Relaxed structures from a DFT study of the gas-phase protolysis MoCl4 + N2H4 → Mo(NH2NH)Cl3 + HCl

They can include metastable forms and fragments. Learned potentials proposed many of the starting structures.

A free molecule (3 Cl, 3 H, 1 Mo and 2 N atoms, triplet), relaxed in ωB97X-D3(BJ):
9
pbc="F F F"
Mo -0.024 0.109 0.978
Cl -0.303 -2.031 1.66
Cl 2.055 1 1.099
Cl -1.103 1.333 2.574
N -0.836 0.339 -0.745
H -0.997 1.155 -1.324
N 0.249 -0.484 -1.113
H 0.993 -0.041 -1.641
H -0.036 -1.381 -1.488

A free molecule (3 Cl, 3 H, 1 Mo and 2 N atoms, singlet), relaxed in ωB97X-D3(BJ):
9
pbc="F F F"
Mo 0.412 -0.851 0.279
Cl 0.877 -0.466 2.458
Cl 2.034 -2.325 -0.347
Cl -1.429 -2.044 -0.284
N 0.483 0.787 -0.706
H 0.434 1.007 -1.694
N -0.676 1.04 0.055
H -0.579 1.827 0.686
H -1.557 1.024 -0.447

The reactants' complex (4 Cl, 4 H, 1 Mo and 2 N atoms, triplet), relaxed in ωB97X-D3(BJ):
11
pbc="F F F"
Mo -0.677 -0.712 -0.911
Cl 1.447 -1.462 -1.086
Cl -2.033 -1.738 0.567
Cl -1.492 -1.663 -2.814
Cl -1.131 1.439 -1.432
N 1.194 1.173 0.913
H 0.87 1.895 0.272
H 1.942 0.693 0.416
N 0.111 0.216 0.983
H 0.418 -0.52 1.616
H -0.65 0.679 1.475
